Relaxed surfaces of Ti2W (P-3m1)

Miller indices refer to the conventional cell with roughly a = 4.5 Å, c = 2.8 Å. A slab's termination, or an adsorbate's site, needn't be the most stable one. Unless it was free, the lattice is the bulk crystal's, which may come from another functional.

A (01-11) slab (16 Ti and 8 W atoms), relaxed in RPBE:
24
Lattice="4.5355 0 0 0 9.6844 0 0 0 21.8102" pbc="T T F"
Ti 0 1.67 7.406
Ti 2.268 6.512 7.406
Ti 0 4.695 7.565
Ti 2.268 9.537 7.565
W 2.268 3.107 7.693
W 0 7.949 7.693
Ti 2.268 4.816 9.655
Ti 0 9.658 9.655
W 2.268 1.504 9.755
Ti 0 3.095 9.798
W 0 6.346 9.755
Ti 2.268 7.937 9.798
Ti 2.268 3.152 12.012
Ti 0 7.994 12.012
W 0 4.742 12.055
W 2.268 9.584 12.055
Ti 0 1.43 12.155
Ti 2.268 6.272 12.155
W 0 3.139 14.117
W 2.268 7.982 14.117
Ti 2.268 1.552 14.246
Ti 0 6.394 14.246
Ti 2.268 4.577 14.404
Ti 0 9.419 14.404

A (01-11) slab with CO added as an adsorbate (1 C, 1 O, 32 Ti and 16 W atoms), relaxed in RPBE with the first 24 atoms held:
50
Lattice="9.071 0 0 0 9.6844 0 0 0 21.8102" pbc="T T F"
Ti 0 1.67 6.156
Ti 4.535 1.67 6.156
Ti 2.268 6.512 6.156
Ti 6.803 6.512 6.156
Ti 0 4.695 6.315
Ti 4.535 4.695 6.315
Ti 2.268 9.537 6.315
Ti 6.803 9.537 6.315
W 2.268 3.107 6.443
W 6.803 3.107 6.443
W 0 7.949 6.443
W 4.535 7.949 6.443
Ti 2.268 4.816 8.405
Ti 6.803 4.816 8.405
Ti 0 9.658 8.405
Ti 4.535 9.658 8.405
W 2.268 1.504 8.505
W 6.803 1.504 8.505
Ti 0 3.095 8.548
Ti 4.535 3.095 8.548
W 0 6.346 8.505
W 4.535 6.346 8.505
Ti 2.268 7.937 8.548
Ti 6.803 7.937 8.548
W 9.069 4.824 10.664
Ti 9.068 7.984 10.745
Ti 2.251 3.138 10.781
Ti 6.83 3.149 10.778
W 4.538 4.711 10.781
Ti 2.289 6.28 10.844
Ti 4.526 8.018 10.751
W 2.261 9.595 10.835
Ti 4.541 1.428 10.934
Ti 6.78 6.271 10.884
W 6.805 9.573 10.85
Ti 0.011 1.402 11.05
W 0.025 3.462 12.85
W 2.345 7.866 12.807
W 4.512 3.109 12.882
W 6.719 7.906 12.883
Ti 9.031 6.318 12.987
Ti 4.538 6.369 12.962
Ti 6.878 1.527 13.062
Ti 2.15 1.554 13.149
Ti 6.656 4.615 13.198
Ti 2.36 4.654 13.177
Ti 4.528 9.439 13.16
Ti 9.046 9.184 13.269
C 8.988 1.607 13.681
O 0.774 0.839 14.505

A (01-11) slab with CO added as an adsorbate (1 C, 1 O, 32 Ti and 16 W atoms), relaxed in RPBE with the first 24 atoms held:
50
Lattice="9.071 0 0 0 9.6844 0 0 0 21.8102" pbc="T T F"
Ti 0 1.67 6.156
Ti 4.535 1.67 6.156
Ti 2.268 6.512 6.156
Ti 6.803 6.512 6.156
Ti 0 4.695 6.315
Ti 4.535 4.695 6.315
Ti 2.268 9.537 6.315
Ti 6.803 9.537 6.315
W 2.268 3.107 6.443
W 6.803 3.107 6.443
W 0 7.949 6.443
W 4.535 7.949 6.443
Ti 2.268 4.816 8.405
Ti 6.803 4.816 8.405
Ti 0 9.658 8.405
Ti 4.535 9.658 8.405
W 2.268 1.504 8.505
W 6.803 1.504 8.505
Ti 0 3.095 8.548
Ti 4.535 3.095 8.548
W 0 6.346 8.505
W 4.535 6.346 8.505
Ti 2.268 7.937 8.548
Ti 6.803 7.937 8.548
W 0 4.805 10.692
Ti 2.258 3.155 10.772
Ti 6.813 3.155 10.772
W 4.535 4.729 10.797
Ti 0 7.991 10.783
Ti 4.535 8.011 10.761
W 2.271 9.586 10.827
W 6.8 9.586 10.827
Ti 0 1.398 10.869
Ti 4.535 1.426 10.912
Ti 2.281 6.256 10.895
Ti 6.79 6.256 10.895
W 2.288 7.928 12.846
W 6.783 7.928 12.846
W 4.535 3.098 12.884
W 0 3.205 12.869
Ti 0 6.295 12.957
Ti 4.535 6.384 12.967
Ti 2.267 1.556 13.066
Ti 6.804 1.556 13.066
Ti 2.344 4.589 13.206
Ti 6.727 4.589 13.206
Ti 4.535 9.42 13.163
Ti 0 9.314 13.255
C 0 1.787 14.211
O 0 0.75 14.965
